Relaxed point defects in Mg2TiSnO6 (R3)

Each is one defect in a periodic cell, named by the atoms that it adds and removes. Nearby atoms may have rearranged, and its site needn't be the most stable one. Unless it was free, the lattice is the bulk crystal's, which may come from another functional.

Sb in place of one Ti atom (Mg16O48SbSn8Ti7, charge +1), loosely relaxed in r2SCAN:
80
Lattice="-5.1646 -8.9454 0 -10.3293 0 0 -5.1646 -2.9818 -9.3217" pbc="T T T"
Mg -15.493 -8.945 -9.059
Mg -10.335 -8.924 -9.06
Mg -12.89 -4.476 -9.059
Mg -7.76 -4.488 -9.059
O -14.514 -10.55 -8.14
O -9.343 -10.511 -8.12
O -17.375 -8.99 -8.142
O -12.208 -9.017 -8.124
O -14.593 -7.294 -8.139
O -9.444 -7.28 -8.135
O -11.914 -6.07 -8.135
O -6.745 -6.061 -8.12
O -14.763 -4.542 -8.117
O -9.631 -4.537 -8.137
O -12.036 -2.808 -8.121
O -6.882 -2.833 -8.117
Ti -12.888 -7.448 -7.298
Ti -7.763 -7.436 -7.298
Ti -10.336 -3.003 -7.298
Sb -5.162 -2.978 -7.206
Sn -18.026 -10.39 -6.699
Sn -12.976 -10.41 -6.698
Sn -15.482 -6.031 -6.698
Sn -10.33 -5.963 -6.684
O -16.231 -10.601 -5.855
O -11.102 -10.614 -5.877
O -13.691 -8.753 -5.851
O -8.518 -8.765 -5.862
O -16.561 -7.48 -5.853
O -11.387 -7.467 -5.868
O -13.663 -6.129 -5.864
O -8.498 -6.126 -5.869
O -11.102 -4.295 -5.867
O -5.913 -4.304 -5.876
O -13.971 -2.969 -5.876
O -8.806 -2.993 -5.865
Mg -15.493 -8.945 -4.964
Mg -10.32 -8.928 -4.978
Mg -12.901 -4.489 -4.978
Mg -7.766 -4.472 -4.977
Mg -12.909 -7.455 -4.379
Mg -7.746 -7.451 -4.378
Mg -10.331 -2.982 -4.38
Mg -5.164 -2.981 -4.248
O -11.916 -9.062 -3.482
O -6.754 -9.05 -3.467
O -14.791 -7.515 -3.469
O -9.628 -7.515 -3.478
O -12.025 -5.794 -3.476
O -6.853 -5.786 -3.481
O -9.336 -4.578 -3.476
O -4.171 -4.581 -3.473
O -12.22 -3.039 -3.484
O -7.048 -3.043 -3.474
O -9.443 -1.323 -3.467
O -4.276 -1.319 -3.472
Ti -10.329 -5.962 -2.641
Ti -5.166 -5.97 -2.632
Ti -7.752 -1.484 -2.633
Ti -2.574 -1.486 -2.632
Sn -15.495 -8.944 -2.025
Sn -10.33 -8.94 -2.028
Sn -12.91 -4.474 -2.028
Sn -7.752 -4.472 -2.026
O -13.669 -9.113 -1.196
O -8.502 -9.117 -1.201
O -11.099 -7.276 -1.204
O -5.93 -7.279 -1.193
O -13.975 -5.969 -1.2
O -8.807 -5.974 -1.207
O -11.081 -4.638 -1.207
O -5.922 -4.638 -1.205
O -8.512 -2.802 -1.198
O -3.35 -2.807 -1.202
O -11.388 -1.497 -1.194
O -6.222 -1.498 -1.204
Mg -12.909 -7.452 -0.35
Mg -7.749 -7.453 -0.349
Mg -10.327 -2.983 -0.347
Mg -5.164 -2.981 -0.338

Sb in place of one Ti atom (Mg16O48SbSn8Ti7, charge -1), loosely relaxed in r2SCAN:
80
Lattice="-5.1646 -8.9454 0 -10.3293 0 0 -5.1646 -2.9818 -9.3217" pbc="T T T"
Mg -15.496 -8.944 -9.058
Mg -10.312 -8.883 -9.045
Mg -12.865 -4.518 -9.047
Mg -7.808 -4.486 -9.045
O -9.146 -10.218 -8.155
O -14.598 -4.868 -8.155
O -7.243 -2.806 -8.157
O -14.632 -10.489 -8.092
O -12.196 -9.016 -8.126
O -17.273 -8.921 -8.096
O -14.589 -7.422 -8.091
O -9.415 -7.242 -8.142
O -11.892 -6.114 -8.143
O -6.749 -6.05 -8.124
O -9.679 -4.531 -8.144
O -12.043 -2.818 -8.125
Sb -5.165 -2.984 -7.473
Ti -12.902 -7.478 -7.291
Ti -7.727 -7.428 -7.288
Ti -10.357 -2.972 -7.289
Sn -18.056 -10.38 -6.68
Sn -12.971 -10.449 -6.683
Sn -15.456 -6.005 -6.68
Sn -10.33 -5.961 -6.685
O -11.364 -7.473 -5.854
O -8.505 -6.105 -5.854
O -11.117 -4.311 -5.851
O -16.262 -10.598 -5.826
O -11.142 -10.579 -5.838
O -13.676 -8.782 -5.824
O -8.494 -8.726 -5.824
O -16.541 -7.454 -5.827
O -13.64 -6.17 -5.824
O -5.923 -4.359 -5.831
O -13.924 -2.951 -5.84
O -8.853 -2.993 -5.824
Mg -15.493 -8.945 -4.975
Mg -10.32 -8.949 -5.008
Mg -12.919 -4.476 -5.008
Mg -7.747 -4.462 -5.008
Mg -12.895 -7.461 -4.386
Mg -7.746 -7.437 -4.386
Mg -10.344 -2.99 -4.386
Mg -5.165 -2.98 -4.432
O -11.938 -9.049 -3.455
O -6.754 -9.037 -3.451
O -14.78 -7.522 -3.452
O -9.637 -7.511 -3.476
O -12.018 -5.787 -3.473
O -6.851 -5.813 -3.452
O -9.333 -4.588 -3.474
O -4.17 -4.57 -3.484
O -12.2 -3.026 -3.456
O -7.039 -3.048 -3.484
O -9.453 -1.329 -3.452
O -4.286 -1.324 -3.483
Ti -10.329 -5.961 -2.641
Ti -5.137 -5.958 -2.635
Ti -7.756 -1.515 -2.637
Ti -2.598 -1.468 -2.637
Sn -15.495 -8.947 -2.007
Sn -10.365 -8.942 -2.046
Sn -7.732 -4.501 -2.046
Sn -12.895 -4.443 -2.046
O -13.673 -9.126 -1.172
O -8.536 -9.109 -1.244
O -11.115 -7.27 -1.207
O -5.918 -7.277 -1.169
O -8.803 -5.99 -1.208
O -13.951 -5.943 -1.242
O -11.07 -4.626 -1.209
O -5.907 -4.635 -1.206
O -8.499 -2.836 -1.241
O -3.359 -2.796 -1.204
O -11.396 -1.487 -1.169
O -6.225 -1.511 -1.207
Mg -7.765 -7.473 -0.319
Mg -12.92 -7.429 -0.318
Mg -10.301 -2.986 -0.318
Mg -5.163 -2.98 -0.326

Sb in place of one Ti atom (Mg16O48SbSn8Ti7, atomic moments summing to 0.9 μB), loosely relaxed in r2SCAN:
80
Lattice="-5.1646 -8.9454 0 -10.3293 0 0 -5.1646 -2.9818 -9.3217" pbc="T T T"
Mg -15.493 -8.945 -9.057
Mg -10.339 -8.918 -9.064
Mg -12.884 -4.476 -9.063
Mg -7.765 -4.494 -9.064
O -14.506 -10.541 -8.146
O -9.343 -10.498 -8.126
O -17.371 -8.999 -8.146
O -12.201 -9.028 -8.127
O -14.605 -7.292 -8.146
O -9.45 -7.284 -8.138
O -11.911 -6.061 -8.139
O -6.739 -6.051 -8.124
O -14.753 -4.548 -8.125
O -9.623 -4.542 -8.141
O -12.049 -2.807 -8.125
O -6.893 -2.839 -8.125
Ti -12.886 -7.448 -7.295
Ti -7.763 -7.434 -7.294
Ti -10.337 -3.004 -7.295
Sb -5.162 -2.977 -7.213
Sn -18.021 -10.389 -6.701
Sn -12.982 -10.406 -6.701
Sn -15.482 -6.04 -6.7
Sn -10.33 -5.962 -6.691
O -16.23 -10.594 -5.851
O -11.107 -10.611 -5.868
O -8.524 -8.771 -5.862
O -11.385 -7.47 -5.866
O -13.663 -6.12 -5.864
O -8.495 -6.123 -5.867
O -11.105 -4.294 -5.864
O -5.914 -4.31 -5.868
O -13.967 -2.968 -5.868
O -8.8 -2.995 -5.864
O -13.697 -8.755 -5.848
O -16.559 -7.484 -5.85
Mg -15.494 -8.945 -4.958
Mg -10.32 -8.925 -4.97
Mg -12.899 -4.49 -4.968
Mg -7.769 -4.472 -4.968
Mg -12.91 -7.456 -4.383
Mg -7.745 -7.453 -4.381
Mg -10.331 -2.981 -4.383
Mg -5.165 -2.981 -4.248
O -11.912 -9.056 -3.484
O -6.753 -9.045 -3.468
O -14.787 -7.518 -3.47
O -9.621 -7.518 -3.477
O -12.031 -5.799 -3.475
O -6.858 -5.788 -3.483
O -9.336 -4.571 -3.476
O -4.169 -4.578 -3.475
O -12.217 -3.045 -3.486
O -7.045 -3.047 -3.475
O -9.45 -1.325 -3.468
O -4.281 -1.32 -3.473
Ti -10.329 -5.962 -2.636
Ti -5.168 -5.971 -2.627
Ti -7.753 -1.482 -2.629
Ti -2.574 -1.488 -2.628
Sn -15.495 -8.944 -2.029
Sn -10.326 -8.942 -2.029
Sn -12.912 -4.476 -2.03
Sn -7.751 -4.469 -2.028
O -13.668 -9.106 -1.195
O -8.498 -9.112 -1.201
O -11.098 -7.278 -1.206
O -5.936 -7.282 -1.193
O -13.972 -5.973 -1.2
O -8.805 -5.972 -1.209
O -11.084 -4.638 -1.209
O -5.922 -4.631 -1.207
O -8.517 -2.802 -1.198
O -3.355 -2.812 -1.205
O -11.383 -1.499 -1.194
O -6.217 -1.499 -1.206
Mg -12.903 -7.45 -0.342
Mg -7.753 -7.448 -0.341
Mg -10.33 -2.989 -0.341
Mg -5.164 -2.98 -0.326

Sb in place of one Ti atom (Mg16O48SbSn8Ti7, charge +1), loosely relaxed in HSE06:
80
Lattice="-5.1646 -8.9454 0 -10.3293 0 0 -5.1646 -2.9818 -9.3217" pbc="T T T"
Mg -15.493 -8.945 -9.057
Mg -10.338 -8.922 -9.058
Mg -12.887 -4.475 -9.058
Mg -7.761 -4.491 -9.058
O -14.516 -10.559 -8.134
O -9.339 -10.51 -8.115
O -17.382 -8.984 -8.136
O -12.217 -9.01 -8.118
O -14.585 -7.291 -8.135
O -9.435 -7.277 -8.127
O -11.917 -6.079 -8.127
O -6.746 -6.072 -8.114
O -14.765 -4.545 -8.113
O -9.639 -4.53 -8.129
O -12.026 -2.804 -8.115
O -6.885 -2.831 -8.112
Ti -12.89 -7.448 -7.296
Ti -7.762 -7.437 -7.295
Ti -10.335 -3.002 -7.295
Sb -5.161 -2.977 -7.196
Sn -18.026 -10.389 -6.708
Sn -12.978 -10.41 -6.707
Sn -15.48 -6.034 -6.707
Sn -10.33 -5.963 -6.692
O -16.24 -10.605 -5.861
O -11.113 -10.614 -5.872
O -13.682 -8.759 -5.858
O -8.51 -8.77 -5.868
O -16.56 -7.469 -5.86
O -11.386 -7.458 -5.873
O -13.67 -6.133 -5.869
O -8.505 -6.13 -5.874
O -11.094 -4.299 -5.871
O -5.907 -4.313 -5.873
O -13.966 -2.961 -5.872
O -8.806 -2.984 -5.87
Mg -15.493 -8.944 -4.973
Mg -10.317 -8.923 -4.981
Mg -12.897 -4.493 -4.98
Mg -7.771 -4.472 -4.98
Mg -12.911 -7.457 -4.375
Mg -7.744 -7.452 -4.375
Mg -10.332 -2.979 -4.375
Mg -5.164 -2.981 -4.235
O -11.916 -9.069 -3.472
O -6.756 -9.059 -3.458
O -14.799 -7.51 -3.46
O -9.631 -7.509 -3.467
O -12.018 -5.795 -3.465
O -6.846 -5.783 -3.472
O -9.34 -4.584 -3.465
O -4.173 -4.589 -3.463
O -12.227 -3.036 -3.474
O -7.055 -3.037 -3.465
O -9.435 -1.319 -3.458
O -4.269 -1.317 -3.462
Ti -10.329 -5.962 -2.638
Ti -5.167 -5.971 -2.629
Ti -7.753 -1.482 -2.631
Ti -2.574 -1.487 -2.63
Sn -15.494 -8.944 -2.029
Sn -10.327 -8.942 -2.033
Sn -12.912 -4.476 -2.033
Sn -7.751 -4.47 -2.032
O -13.673 -9.115 -1.204
O -8.508 -9.119 -1.208
O -11.089 -7.281 -1.212
O -5.926 -7.282 -1.201
O -13.974 -5.962 -1.208
O -8.807 -5.963 -1.215
O -11.091 -4.644 -1.215
O -5.929 -4.64 -1.213
O -8.505 -2.806 -1.206
O -3.344 -2.813 -1.211
O -11.387 -1.491 -1.203
O -6.22 -1.49 -1.213
Mg -12.905 -7.451 -0.361
Mg -7.751 -7.449 -0.36
Mg -10.329 -2.988 -0.361
Mg -5.164 -2.981 -0.346

Sb in place of one Ti atom (Mg16O48SbSn8Ti7, charge -1), relaxed in HSE06:
80
Lattice="-5.1646 -8.9454 0 -10.3293 0 0 -5.1646 -2.9818 -9.3217" pbc="T T T"
Mg -15.495 -8.945 -9.053
Mg -10.312 -8.88 -9.04
Mg -12.863 -4.52 -9.042
Mg -7.81 -4.487 -9.041
O -9.145 -10.219 -8.153
O -14.601 -4.868 -8.154
O -7.244 -2.804 -8.155
O -14.641 -10.498 -8.083
O -12.204 -9.01 -8.118
O -17.274 -8.909 -8.089
O -14.578 -7.427 -8.085
O -9.406 -7.24 -8.134
O -11.896 -6.124 -8.134
O -6.752 -6.06 -8.116
O -9.686 -4.524 -8.136
O -12.034 -2.816 -8.115
Sb -5.165 -2.982 -7.452
Ti -12.905 -7.483 -7.29
Ti -7.725 -7.429 -7.288
Ti -10.359 -2.971 -7.288
Sn -18.057 -10.372 -6.692
Sn -12.974 -10.45 -6.692
Sn -15.449 -6.008 -6.692
Sn -10.33 -5.961 -6.693
O -11.363 -7.465 -5.86
O -8.511 -6.106 -5.859
O -11.113 -4.315 -5.857
O -16.273 -10.601 -5.83
O -11.146 -10.582 -5.849
O -13.668 -8.791 -5.829
O -8.487 -8.726 -5.826
O -16.539 -7.442 -5.831
O -13.644 -6.175 -5.827
O -5.918 -4.362 -5.843
O -8.856 -2.986 -5.827
O -13.923 -2.944 -5.849
Mg -15.493 -8.944 -4.984
Mg -10.319 -8.947 -5.017
Mg -12.92 -4.477 -5.016
Mg -7.748 -4.462 -5.015
Mg -12.895 -7.463 -4.383
Mg -7.746 -7.435 -4.381
Mg -10.345 -2.991 -4.382
Mg -5.165 -2.981 -4.433
O -9.644 -7.504 -3.465
O -12.009 -5.786 -3.463
O -9.337 -4.597 -3.463
O -4.172 -4.579 -3.477
O -7.046 -3.043 -3.478
O -4.278 -1.322 -3.478
O -11.939 -9.06 -3.445
O -6.756 -9.046 -3.442
O -14.786 -7.515 -3.443
O -6.842 -5.809 -3.443
O -12.209 -3.02 -3.447
O -9.446 -1.327 -3.442
Ti -10.33 -5.962 -2.635
Ti -5.132 -5.958 -2.631
Ti -7.758 -1.518 -2.634
Ti -2.602 -1.464 -2.633
Sn -10.362 -8.942 -2.05
Sn -15.494 -8.945 -2.011
Sn -7.732 -4.501 -2.049
Sn -12.893 -4.444 -2.05
O -13.679 -9.13 -1.178
O -8.543 -9.112 -1.25
O -11.11 -7.277 -1.213
O -5.909 -7.281 -1.175
O -8.801 -5.983 -1.214
O -13.95 -5.934 -1.247
O -11.076 -4.627 -1.215
O -5.912 -4.637 -1.214
O -8.492 -2.841 -1.247
O -3.354 -2.8 -1.213
O -11.396 -1.478 -1.177
O -6.224 -1.504 -1.215
Mg -7.763 -7.475 -0.324
Mg -12.922 -7.429 -0.322
Mg -10.3 -2.983 -0.323
Mg -5.163 -2.98 -0.33

Sb in place of one Ti atom (Mg16O48SbSn8Ti7, atomic moments summing to 0.9 μB), loosely relaxed in HSE06:
80
Lattice="-5.1646 -8.9454 0 -10.3293 0 0 -5.1646 -2.9818 -9.3217" pbc="T T T"
Mg -12.89 -4.474 -9.062
Mg -15.514 -8.96 -9.039
Mg -10.336 -8.905 -9.044
Mg -7.749 -4.492 -9.05
O -17.356 -9.101 -8.2
O -9.563 -7.261 -8.156
O -14.509 -10.568 -8.133
O -9.357 -10.519 -8.127
O -12.227 -9.014 -8.118
O -14.584 -7.302 -8.132
O -11.967 -6.063 -8.126
O -6.686 -6.003 -8.13
O -14.74 -4.528 -8.108
O -9.632 -4.516 -8.145
O -12.02 -2.852 -8.112
O -6.873 -2.832 -8.109
Ti -12.893 -7.44 -7.291
Ti -7.758 -7.396 -7.276
Ti -10.345 -3.02 -7.295
Sb -5.152 -2.979 -7.187
Sn -18.006 -10.358 -6.735
Sn -12.976 -10.415 -6.709
Sn -15.488 -6.033 -6.705
Sn -10.327 -5.988 -6.711
O -11.11 -10.613 -5.87
O -8.521 -8.783 -5.856
O -11.409 -7.464 -5.862
O -13.676 -6.127 -5.864
O -11.089 -4.315 -5.877
O -5.894 -4.3 -5.858
O -8.798 -2.982 -5.861
O -13.951 -2.941 -5.88
O -16.236 -10.621 -5.85
O -13.681 -8.771 -5.848
O -16.493 -7.48 -5.815
O -8.535 -6.086 -5.84
Mg -15.483 -8.958 -4.971
Mg -10.314 -8.921 -4.987
Mg -12.894 -4.485 -4.993
Mg -7.773 -4.467 -4.979
Mg -12.913 -7.456 -4.38
Mg -7.733 -7.446 -4.418
Mg -10.329 -2.986 -4.383
Mg -5.163 -2.979 -4.244
O -11.916 -9.074 -3.472
O -6.752 -9.057 -3.455
O -9.625 -7.514 -3.47
O -12.02 -5.797 -3.463
O -6.85 -5.781 -3.473
O -9.346 -4.577 -3.452
O -4.172 -4.583 -3.463
O -12.22 -3.038 -3.472
O -7.055 -3.034 -3.464
O -9.433 -1.321 -3.454
O -4.265 -1.325 -3.456
O -14.787 -7.509 -3.444
Ti -10.329 -5.973 -2.636
Ti -5.17 -5.965 -2.627
Ti -7.75 -1.483 -2.627
Ti -2.562 -1.486 -2.629
Sn -10.32 -8.955 -2.037
Sn -15.487 -8.935 -2.027
Sn -12.909 -4.477 -2.027
Sn -7.763 -4.469 -2.033
O -13.665 -9.107 -1.206
O -8.499 -9.118 -1.21
O -11.083 -7.296 -1.233
O -5.933 -7.28 -1.202
O -13.984 -5.959 -1.219
O -8.809 -5.968 -1.214
O -11.087 -4.648 -1.218
O -5.942 -4.638 -1.23
O -8.516 -2.804 -1.208
O -3.337 -2.809 -1.214
O -11.376 -1.485 -1.211
O -6.214 -1.504 -1.218
Mg -12.894 -7.431 -0.347
Mg -7.754 -7.447 -0.349
Mg -10.34 -2.989 -0.335
Mg -5.157 -3.001 -0.326
